Relaxed structures from a DFT study of Ta(CH3OH)(CH3O)3N adsorbed on N-terminated ε-TaN(10-11)

They can include metastable forms and reference structures, such as a clean host or a free molecule. Learned potentials proposed many of the starting structures, and made any amorphous part.

A slab (C4H13N85O4Ta85), relaxed in rev-vdW-DF2 with the first 98 atoms held:
191
Lattice="14.9646 0 0 -5.2147 13.088 0 0 0 27.5" pbc="T T F"
N 11.251 1.442 6
N 1.955 3.312 6
N 7.623 5.182 6
N -1.673 7.051 6
N 3.996 8.921 6
N 9.664 10.791 6
N 0.368 12.661 6
Ta 7.607 0.112 6.553
Ta 13.276 1.981 6.553
Ta 3.98 3.851 6.553
Ta 9.648 5.721 6.553
Ta 0.352 7.59 6.553
Ta 6.02 9.46 6.553
Ta -3.276 11.33 6.553
N 3.023 0.073 6.961
Ta 1.599 1.541 6.961
N 8.692 1.943 6.961
Ta 7.267 3.411 6.961
N -0.604 3.812 6.961
Ta -2.029 5.281 6.961
N 5.064 5.682 6.961
Ta 3.64 7.15 6.961
N 10.732 7.552 6.961
Ta 9.308 9.02 6.961
N 1.436 9.422 6.961
Ta 0.012 10.89 6.961
N 7.105 11.291 6.961
Ta 5.68 12.76 6.961
Ta 4.886 1.101 7.369
Ta 10.555 2.971 7.369
Ta 1.259 4.841 7.369
Ta 6.927 6.711 7.369
Ta -2.369 8.58 7.369
Ta 3.3 10.45 7.369
Ta 8.968 12.32 7.369
N -0.182 1.239 7.922
N 5.487 3.109 7.922
N 11.155 4.979 7.922
N 1.859 6.848 7.922
N 7.527 8.718 7.922
N -1.769 10.588 7.922
N 3.9 12.457 7.922
N 6.716 0.673 8.447
N 12.385 2.542 8.447
N 3.089 4.412 8.447
N 8.757 6.282 8.447
N -0.539 8.151 8.447
N 5.129 10.021 8.447
N -4.167 11.891 8.447
Ta 8.741 1.212 9
Ta -0.555 3.081 9
Ta 5.113 4.951 9
Ta 10.782 6.821 9
Ta 1.486 8.69 9
Ta 7.154 10.56 9
Ta -2.142 12.43 9
Ta 12.029 0.772 9.408
N 4.157 1.173 9.408
Ta 2.733 2.641 9.408
N 9.826 3.043 9.408
Ta 8.401 4.511 9.408
N 0.529 4.912 9.408
Ta -0.895 6.381 9.408
N 6.198 6.782 9.408
Ta 4.773 8.251 9.408
N -3.098 8.652 9.408
Ta 10.442 10.12 9.408
N 2.57 10.521 9.408
Ta 1.146 11.99 9.408
N 8.239 12.391 9.408
Ta 0.352 0.332 9.816
Ta 6.02 2.201 9.816
Ta 11.689 4.071 9.816
Ta 2.393 5.941 9.816
Ta 8.061 7.811 9.816
Ta -1.235 9.68 9.816
Ta 4.433 11.55 9.816
N 10.248 0.469 10.369
N 0.952 2.339 10.369
N 6.62 4.209 10.369
N 12.289 6.078 10.369
N 2.993 7.948 10.369
N 8.661 9.818 10.369
N -0.635 11.688 10.369
N 7.85 1.772 10.894
N -1.446 3.642 10.894
N 4.223 5.512 10.894
N 9.891 7.382 10.894
N 0.595 9.251 10.894
N 6.263 11.121 10.894
N -3.033 12.991 10.894
Ta 4.206 0.442 11.447
Ta 9.875 2.312 11.447
Ta 0.579 4.181 11.447
Ta 6.247 6.051 11.447
Ta -3.049 7.921 11.447
Ta 2.619 9.79 11.447
Ta 8.288 11.66 11.447
Ta 13.18 1.867 11.85
N 5.288 2.271 11.85
Ta 7.511 0.002 11.861
N 14.598 0.4 11.864
Ta 3.873 3.739 11.857
N 10.959 4.134 11.86
Ta 9.546 5.604 11.853
N 1.668 6.003 11.856
Ta 0.255 7.474 11.854
N 7.336 7.873 11.859
Ta 5.922 9.344 11.852
N -1.958 9.745 11.857
Ta -3.377 11.215 11.855
N 3.706 11.612 11.857
Ta 1.487 1.442 12.274
Ta 7.148 3.301 12.267
Ta 12.82 5.167 12.268
Ta 3.523 7.044 12.262
Ta 9.192 8.908 12.267
Ta -0.09 10.787 12.27
Ta 5.574 12.643 12.265
N 11.395 1.574 12.791
N 2.088 3.44 12.807
N 7.76 5.316 12.797
N -1.533 7.18 12.795
N 4.134 9.056 12.793
N 9.796 10.921 12.799
N 0.512 12.798 12.808
N 8.975 2.835 13.338
N -0.327 4.701 13.336
N 5.34 6.583 13.322
N 11.01 8.436 13.336
N 7.388 12.176 13.335
N 3.3 0.932 13.356
N 1.717 10.316 13.364
Ta 5.369 1.575 13.909
Ta 11.037 3.462 13.936
Ta 1.759 5.321 13.93
Ta 7.419 7.208 13.937
Ta -1.879 9.079 13.93
Ta 3.786 10.944 13.933
Ta 9.455 12.831 13.938
Ta 8.609 1.031 14.244
Ta -2.357 12.21 14.245
N 0.761 1.562 14.328
Ta -0.74 2.911 14.272
N 6.404 3.417 14.286
Ta 4.935 4.804 14.252
N 12.095 5.288 14.324
Ta 10.597 6.637 14.274
N 2.813 7.152 14.322
Ta 1.31 8.496 14.266
N 8.467 9.029 14.324
Ta 6.968 10.381 14.276
N -0.837 10.893 14.295
N 4.86 12.755 14.324
Ta 11.957 0.743 14.594
Ta 8.294 4.463 14.63
Ta -0.973 6.348 14.596
Ta 4.694 8.218 14.594
Ta 10.364 10.082 14.59
Ta 2.666 2.548 14.675
Ta 1.05 11.908 14.665
N 3.201 4.444 15.132
N 6.865 0.757 15.242
N 12.476 2.569 15.165
N 8.848 6.3 15.157
N -0.448 8.175 15.158
N 5.216 10.048 15.163
N -4.101 11.91 15.169
N 4.196 1.714 15.777
H 8.369 3.312 16.567
O 0.449 12.1 16.654
Ta 5.664 1.184 16.885
H 7.218 4.75 16.909
H -0.232 10.172 17.044
C 7.541 3.735 17.234
H -1.462 11.458 17.235
O 6.467 2.871 17.288
H 3.803 12.906 17.321
C -0.4 11.203 17.389
H 2.737 11.581 17.856
H 2.671 1.146 18.189
H 8.04 3.849 18.212
C 3.192 12.537 18.154
O 7.399 0.454 18.41
O 4.699 0.846 18.538
H -0.167 11.29 18.461
C 3.365 0.853 18.998
H 3.826 12.41 19.043
H 6.857 0.197 19.18
H -2.139 12.94 19.362
H 3.262 1.57 19.829

A slab (C4H13N85O4Ta85), relaxed in rev-vdW-DF2 with the first 98 atoms held:
191
Lattice="14.9646 0 0 -5.2147 13.088 0 0 0 27.5" pbc="T T F"
N 11.251 1.442 6
N 1.955 3.312 6
N 7.623 5.182 6
N -1.673 7.051 6
N 3.996 8.921 6
N 9.664 10.791 6
N 0.368 12.661 6
Ta 7.607 0.112 6.553
Ta 13.276 1.981 6.553
Ta 3.98 3.851 6.553
Ta 9.648 5.721 6.553
Ta 0.352 7.59 6.553
Ta 6.02 9.46 6.553
Ta -3.276 11.33 6.553
N 3.023 0.073 6.961
Ta 1.599 1.541 6.961
N 8.692 1.943 6.961
Ta 7.267 3.411 6.961
N -0.604 3.812 6.961
Ta -2.029 5.281 6.961
N 5.064 5.682 6.961
Ta 3.64 7.15 6.961
N 10.732 7.552 6.961
Ta 9.308 9.02 6.961
N 1.436 9.422 6.961
Ta 0.012 10.89 6.961
N 7.105 11.291 6.961
Ta 5.68 12.76 6.961
Ta 4.886 1.101 7.369
Ta 10.555 2.971 7.369
Ta 1.259 4.841 7.369
Ta 6.927 6.711 7.369
Ta -2.369 8.58 7.369
Ta 3.3 10.45 7.369
Ta 8.968 12.32 7.369
N -0.182 1.239 7.922
N 5.487 3.109 7.922
N 11.155 4.979 7.922
N 1.859 6.848 7.922
N 7.527 8.718 7.922
N -1.769 10.588 7.922
N 3.9 12.457 7.922
N 6.716 0.673 8.447
N 12.385 2.542 8.447
N 3.089 4.412 8.447
N 8.757 6.282 8.447
N -0.539 8.151 8.447
N 5.129 10.021 8.447
N -4.167 11.891 8.447
Ta 8.741 1.212 9
Ta -0.555 3.081 9
Ta 5.113 4.951 9
Ta 10.782 6.821 9
Ta 1.486 8.69 9
Ta 7.154 10.56 9
Ta -2.142 12.43 9
Ta 12.029 0.772 9.408
N 4.157 1.173 9.408
Ta 2.733 2.641 9.408
N 9.826 3.043 9.408
Ta 8.401 4.511 9.408
N 0.529 4.912 9.408
Ta -0.895 6.381 9.408
N 6.198 6.782 9.408
Ta 4.773 8.251 9.408
N -3.098 8.652 9.408
Ta 10.442 10.12 9.408
N 2.57 10.521 9.408
Ta 1.146 11.99 9.408
N 8.239 12.391 9.408
Ta 0.352 0.332 9.816
Ta 6.02 2.201 9.816
Ta 11.689 4.071 9.816
Ta 2.393 5.941 9.816
Ta 8.061 7.811 9.816
Ta -1.235 9.68 9.816
Ta 4.433 11.55 9.816
N 10.248 0.469 10.369
N 0.952 2.339 10.369
N 6.62 4.209 10.369
N 12.289 6.078 10.369
N 2.993 7.948 10.369
N 8.661 9.818 10.369
N -0.635 11.688 10.369
N 7.85 1.772 10.894
N -1.446 3.642 10.894
N 4.223 5.512 10.894
N 9.891 7.382 10.894
N 0.595 9.251 10.894
N 6.263 11.121 10.894
N -3.033 12.991 10.894
Ta 4.206 0.442 11.447
Ta 9.875 2.312 11.447
Ta 0.579 4.181 11.447
Ta 6.247 6.051 11.447
Ta -3.049 7.921 11.447
Ta 2.619 9.79 11.447
Ta 8.288 11.66 11.447
Ta 13.174 1.87 11.841
Ta 9.555 5.606 11.848
N 1.658 6.007 11.849
N -1.961 9.75 11.849
Ta -3.379 11.216 11.85
N 14.588 0.401 11.854
N 5.292 2.275 11.854
Ta 3.872 3.745 11.864
N 10.971 4.14 11.859
Ta 0.249 7.479 11.859
N 7.331 7.875 11.856
Ta 5.916 9.343 11.853
N 3.709 11.608 11.859
Ta 2.302 13.084 11.852
Ta 1.491 1.44 12.262
Ta 7.161 3.306 12.262
Ta 12.827 5.177 12.283
Ta 3.527 7.03 12.27
Ta 9.191 8.906 12.266
Ta -0.102 10.791 12.262
Ta 5.567 12.644 12.267
N 11.395 1.574 12.792
N 2.093 3.45 12.813
N 7.77 5.317 12.787
N -1.541 7.187 12.795
N 4.13 9.049 12.799
N 9.798 10.918 12.79
N 0.516 12.803 12.791
N 3.317 0.96 13.338
N 8.978 2.834 13.338
N 5.352 6.559 13.343
N 11.009 8.441 13.335
N 1.713 10.32 13.324
N 7.385 12.174 13.333
N -0.334 4.657 13.398
Ta 5.399 1.613 13.923
Ta 11.065 3.476 13.941
Ta 1.724 5.33 13.917
Ta 7.412 7.204 13.93
Ta -1.878 9.093 13.917
Ta 3.789 10.945 13.937
Ta 9.452 12.818 13.921
Ta 1.316 8.544 14.25
Ta 8.574 1.036 14.27
N 0.787 1.503 14.294
N 6.421 3.449 14.316
Ta 4.915 4.782 14.297
N 12.098 5.315 14.335
Ta 10.589 6.649 14.269
N 2.788 7.146 14.307
N 8.465 9.029 14.322
Ta 6.968 10.377 14.27
N -0.825 10.923 14.31
Ta -2.335 12.248 14.26
N 4.849 12.763 14.329
Ta -0.663 2.887 14.458
Ta 11.945 0.742 14.591
Ta 8.32 4.485 14.592
Ta 4.707 8.201 14.608
Ta 10.359 10.089 14.592
Ta 1.074 11.968 14.594
Ta 2.666 2.507 14.659
Ta -0.982 6.348 14.668
N -0.444 8.253 15.11
N 6.818 0.708 15.152
N 12.411 2.546 15.175
N 8.844 6.306 15.166
N 5.22 10.027 15.166
N -4.088 11.907 15.156
N 3.141 4.452 15.294
N 0.59 5.706 15.748
O -0.248 3.224 16.501
H 3.692 6.088 16.649
O 2.37 2.393 16.705
Ta 1.6 4.412 16.709
H 0.951 0.883 17.012
H 1.968 7.726 17.219
O 3.043 5.931 17.4
H 2.631 0.511 17.508
C 1.858 1.295 17.475
H 12.956 3.782 17.488
H 13.368 2.047 17.558
C -1.181 3.063 17.588
C 2.595 7.194 17.951
H 3.474 7.795 18.222
H 1.635 1.648 18.492
H -0.651 3.23 18.533
O 1.238 4.364 18.621
H 2.002 6.967 18.842
H 2.946 4.801 19.739
C 1.925 4.392 19.848
H 2.009 3.373 20.264
H 1.371 5.011 20.574

A slab (C4H13N85O4Ta85), relaxed in rev-vdW-DF2 with the first 98 atoms held:
191
Lattice="14.9646 0 0 -5.2147 13.088 0 0 0 27.5" pbc="T T F"
N 11.251 1.442 6
N 1.955 3.312 6
N 7.623 5.182 6
N -1.673 7.051 6
N 3.996 8.921 6
N 9.664 10.791 6
N 0.368 12.661 6
Ta 7.607 0.112 6.553
Ta 13.276 1.981 6.553
Ta 3.98 3.851 6.553
Ta 9.648 5.721 6.553
Ta 0.352 7.59 6.553
Ta 6.02 9.46 6.553
Ta -3.276 11.33 6.553
N 3.023 0.073 6.961
Ta 1.599 1.541 6.961
N 8.692 1.943 6.961
Ta 7.267 3.411 6.961
N -0.604 3.812 6.961
Ta -2.029 5.281 6.961
N 5.064 5.682 6.961
Ta 3.64 7.15 6.961
N 10.732 7.552 6.961
Ta 9.308 9.02 6.961
N 1.436 9.422 6.961
Ta 0.012 10.89 6.961
N 7.105 11.291 6.961
Ta 5.68 12.76 6.961
Ta 4.886 1.101 7.369
Ta 10.555 2.971 7.369
Ta 1.259 4.841 7.369
Ta 6.927 6.711 7.369
Ta -2.369 8.58 7.369
Ta 3.3 10.45 7.369
Ta 8.968 12.32 7.369
N -0.182 1.239 7.922
N 5.487 3.109 7.922
N 11.155 4.979 7.922
N 1.859 6.848 7.922
N 7.527 8.718 7.922
N -1.769 10.588 7.922
N 3.9 12.457 7.922
N 6.716 0.673 8.447
N 12.385 2.542 8.447
N 3.089 4.412 8.447
N 8.757 6.282 8.447
N -0.539 8.151 8.447
N 5.129 10.021 8.447
N -4.167 11.891 8.447
Ta 8.741 1.212 9
Ta -0.555 3.081 9
Ta 5.113 4.951 9
Ta 10.782 6.821 9
Ta 1.486 8.69 9
Ta 7.154 10.56 9
Ta -2.142 12.43 9
Ta 12.029 0.772 9.408
N 4.157 1.173 9.408
Ta 2.733 2.641 9.408
N 9.826 3.043 9.408
Ta 8.401 4.511 9.408
N 0.529 4.912 9.408
Ta -0.895 6.381 9.408
N 6.198 6.782 9.408
Ta 4.773 8.251 9.408
N -3.098 8.652 9.408
Ta 10.442 10.12 9.408
N 2.57 10.521 9.408
Ta 1.146 11.99 9.408
N 8.239 12.391 9.408
Ta 0.352 0.332 9.816
Ta 6.02 2.201 9.816
Ta 11.689 4.071 9.816
Ta 2.393 5.941 9.816
Ta 8.061 7.811 9.816
Ta -1.235 9.68 9.816
Ta 4.433 11.55 9.816
N 10.248 0.469 10.369
N 0.952 2.339 10.369
N 6.62 4.209 10.369
N 12.289 6.078 10.369
N 2.993 7.948 10.369
N 8.661 9.818 10.369
N -0.635 11.688 10.369
N 7.85 1.772 10.894
N -1.446 3.642 10.894
N 4.223 5.512 10.894
N 9.891 7.382 10.894
N 0.595 9.251 10.894
N 6.263 11.121 10.894
N -3.033 12.991 10.894
Ta 4.206 0.442 11.447
Ta 9.875 2.312 11.447
Ta 0.579 4.181 11.447
Ta 6.247 6.051 11.447
Ta -3.049 7.921 11.447
Ta 2.619 9.79 11.447
Ta 8.288 11.66 11.447
N -1.968 9.75 11.849
N 14.591 0.394 11.857
Ta 13.179 1.865 11.854
N 5.295 2.264 11.859
Ta 3.882 3.735 11.852
N 10.966 4.135 11.857
Ta 9.546 5.606 11.854
N 1.666 6.002 11.86
Ta 0.256 7.479 11.86
N 7.343 7.879 11.865
Ta 5.925 9.346 11.85
Ta -3.382 11.219 11.858
N 3.704 11.613 11.86
Ta 2.291 13.083 11.852
Ta 1.482 1.436 12.262
Ta 7.151 3.298 12.267
Ta 12.833 5.178 12.269
Ta 3.532 7.034 12.265
Ta 9.198 8.921 12.277
Ta -0.105 10.78 12.265
Ta 5.564 12.645 12.268
N 11.39 1.57 12.795
N 2.093 3.448 12.794
N 7.754 5.312 12.799
N -1.528 7.19 12.808
N 4.14 9.053 12.791
N 9.798 10.918 12.808
N 0.505 12.796 12.796
N 3.299 0.977 13.321
N 8.969 2.826 13.337
N 5.348 6.567 13.335
N 1.719 10.313 13.337
N 7.382 12.18 13.336
N -0.325 4.705 13.364
N 11.011 8.41 13.362
Ta 5.378 1.599 13.937
Ta 11.043 3.469 13.93
Ta 1.742 5.338 13.94
Ta 7.414 7.223 13.938
Ta -1.883 9.056 13.906
Ta 3.779 10.941 13.936
Ta 9.468 12.801 13.93
Ta 10.563 6.598 14.242
Ta 1.347 8.51 14.245
Ta -2.32 12.284 14.247
Ta 8.554 1.028 14.275
N 0.771 1.544 14.321
Ta -0.733 2.885 14.266
N 6.426 3.42 14.324
Ta 4.927 4.772 14.274
N 12.085 5.283 14.292
N 2.819 7.149 14.323
N 8.472 9.044 14.329
Ta 6.968 10.389 14.273
N -0.849 10.895 14.286
N 4.837 12.766 14.324
Ta 11.949 0.737 14.596
Ta 2.654 2.61 14.594
Ta 8.323 4.473 14.59
Ta 4.701 8.222 14.592
Ta 1.035 11.942 14.629
Ta -0.993 6.294 14.662
Ta 10.383 10.031 14.677
N -4.053 11.93 15.13
N 6.804 0.691 15.159
N 12.474 2.565 15.157
N 3.176 4.438 15.164
N 8.821 6.301 15.169
N -0.406 8.23 15.222
N 5.218 10.047 15.166
N -3.022 9.229 15.769
H 1.135 10.931 16.642
O -1.607 6.479 16.652
H -0.253 12.182 16.776
Ta -1.586 8.652 16.907
H 12.705 4.548 17.072
H 11.453 5.816 17.223
C 0.229 11.29 17.239
H 1.976 8.626 17.314
C 12.516 5.58 17.398
O -0.675 10.259 17.406
H 0.396 6.801 17.553
O 0.28 7.627 18.068
H 10.273 8.484 18.102
H 0.658 11.621 18.2
C 1.563 8.248 18.268
H -2.222 5.696 18.468
O -2.657 8.359 18.463
H 2.264 7.529 18.713
C 10.983 8.274 18.924
H 1.407 9.086 18.955
H 10.773 7.267 19.322
H 10.823 9.009 19.729

A slab (C4H13N85O4Ta85), relaxed in rev-vdW-DF2 with the first 98 atoms held:
191
Lattice="14.9646 0 0 -5.2147 13.088 0 0 0 27.5" pbc="T T F"
N 11.251 1.442 6
N 1.955 3.312 6
N 7.623 5.182 6
N -1.673 7.051 6
N 3.996 8.921 6
N 9.664 10.791 6
N 0.368 12.661 6
Ta 7.607 0.112 6.553
Ta 13.276 1.981 6.553
Ta 3.98 3.851 6.553
Ta 9.648 5.721 6.553
Ta 0.352 7.59 6.553
Ta 6.02 9.46 6.553
Ta -3.276 11.33 6.553
N 3.023 0.073 6.961
Ta 1.599 1.541 6.961
N 8.692 1.943 6.961
Ta 7.267 3.411 6.961
N -0.604 3.812 6.961
Ta -2.029 5.281 6.961
N 5.064 5.682 6.961
Ta 3.64 7.15 6.961
N 10.732 7.552 6.961
Ta 9.308 9.02 6.961
N 1.436 9.422 6.961
Ta 0.012 10.89 6.961
N 7.105 11.291 6.961
Ta 5.68 12.76 6.961
Ta 4.886 1.101 7.369
Ta 10.555 2.971 7.369
Ta 1.259 4.841 7.369
Ta 6.927 6.711 7.369
Ta -2.369 8.58 7.369
Ta 3.3 10.45 7.369
Ta 8.968 12.32 7.369
N -0.182 1.239 7.922
N 5.487 3.109 7.922
N 11.155 4.979 7.922
N 1.859 6.848 7.922
N 7.527 8.718 7.922
N -1.769 10.588 7.922
N 3.9 12.457 7.922
N 6.716 0.673 8.447
N 12.385 2.542 8.447
N 3.089 4.412 8.447
N 8.757 6.282 8.447
N -0.539 8.151 8.447
N 5.129 10.021 8.447
N -4.167 11.891 8.447
Ta 8.741 1.212 9
Ta -0.555 3.081 9
Ta 5.113 4.951 9
Ta 10.782 6.821 9
Ta 1.486 8.69 9
Ta 7.154 10.56 9
Ta -2.142 12.43 9
Ta 12.029 0.772 9.408
N 4.157 1.173 9.408
Ta 2.733 2.641 9.408
N 9.826 3.043 9.408
Ta 8.401 4.511 9.408
N 0.529 4.912 9.408
Ta -0.895 6.381 9.408
N 6.198 6.782 9.408
Ta 4.773 8.251 9.408
N -3.098 8.652 9.408
Ta 10.442 10.12 9.408
N 2.57 10.521 9.408
Ta 1.146 11.99 9.408
N 8.239 12.391 9.408
Ta 0.352 0.332 9.816
Ta 6.02 2.201 9.816
Ta 11.689 4.071 9.816
Ta 2.393 5.941 9.816
Ta 8.061 7.811 9.816
Ta -1.235 9.68 9.816
Ta 4.433 11.55 9.816
N 10.248 0.469 10.369
N 0.952 2.339 10.369
N 6.62 4.209 10.369
N 12.289 6.078 10.369
N 2.993 7.948 10.369
N 8.661 9.818 10.369
N -0.635 11.688 10.369
N 7.85 1.772 10.894
N -1.446 3.642 10.894
N 4.223 5.512 10.894
N 9.891 7.382 10.894
N 0.595 9.251 10.894
N 6.263 11.121 10.894
N -3.033 12.991 10.894
Ta 4.206 0.442 11.447
Ta 9.875 2.312 11.447
Ta 0.579 4.181 11.447
Ta 6.247 6.051 11.447
Ta -3.049 7.921 11.447
Ta 2.619 9.79 11.447
Ta 8.288 11.66 11.447
N 14.582 0.398 11.848
N 10.962 4.141 11.849
Ta 9.545 5.607 11.85
Ta 5.918 9.349 11.841
Ta 2.3 13.085 11.848
Ta 13.173 1.87 11.859
N 5.291 2.266 11.856
Ta 3.876 3.734 11.853
N 1.668 5.999 11.859
Ta 0.261 7.475 11.852
N 7.332 7.881 11.854
N -1.964 9.754 11.854
Ta -3.383 11.224 11.864
N 3.716 11.619 11.859
Ta 1.487 1.422 12.269
Ta 7.15 3.297 12.266
Ta 12.822 5.182 12.262
Ta 3.526 7.035 12.267
Ta 9.2 8.919 12.262
Ta -0.095 10.785 12.262
Ta 5.573 12.655 12.284
N 11.383 1.578 12.796
N 2.09 3.441 12.798
N 7.757 5.309 12.79
N -1.525 7.194 12.791
N 4.139 9.052 12.791
N 9.803 10.93 12.813
N 0.516 12.795 12.787
N 3.312 0.951 13.342
N 8.968 2.832 13.335
N -0.328 4.711 13.324
N 5.344 6.564 13.332
N 11.025 8.44 13.339
N 1.722 10.312 13.338
N 7.377 12.137 13.401
Ta 5.373 1.595 13.93
Ta 11.045 3.484 13.917
Ta 1.748 5.335 13.937
Ta 7.411 7.209 13.921
Ta -1.857 9.092 13.923
Ta 3.807 10.954 13.94
Ta 9.436 12.811 13.916
Ta -0.725 2.935 14.25
Ta 8.549 1.039 14.269
N 0.749 1.539 14.304
N 6.425 3.419 14.322
Ta 4.928 4.768 14.269
N 12.099 5.315 14.31
Ta 10.588 6.64 14.26
N 2.808 7.152 14.329
Ta 1.318 8.515 14.269
N 8.492 8.985 14.296
N -0.833 10.927 14.316
Ta -2.337 12.261 14.296
N 4.843 12.792 14.336
Ta 7.041 10.365 14.463
Ta 2.667 2.592 14.607
Ta 8.318 4.48 14.592
Ta -0.967 6.359 14.594
Ta 4.688 8.216 14.59
Ta 1.065 11.963 14.593
Ta 11.944 0.74 14.668
Ta 10.373 9.988 14.659
N 12.479 2.646 15.11
N 6.804 0.697 15.166
N 3.18 4.418 15.165
N 8.836 6.298 15.156
N -0.438 8.186 15.152
N 5.151 10.02 15.176
N -4.108 11.933 15.293
N 13.526 0.112 15.746
O 7.446 10.752 16.499
H 1.668 0.486 16.65
O 10.063 9.877 16.703
Ta 9.32 11.903 16.706
H 8.608 8.406 17.032
H -0.054 2.126 17.22
H 5.595 10.295 17.309
O 1.019 0.329 17.399
H 10.289 7.977 17.477
C 9.54 8.785 17.474
C 6.518 10.809 17.6
H 6.288 11.86 17.843
C 0.573 1.593 17.951
H 1.453 2.192 18.223
H 9.357 9.132 18.501
H 6.971 10.337 18.481
O 8.954 11.85 18.614
H -0.021 1.365 18.843
H -4.326 12.293 19.763
C 9.619 11.875 19.851
H 9.705 10.854 20.262
H 9.048 12.484 20.573
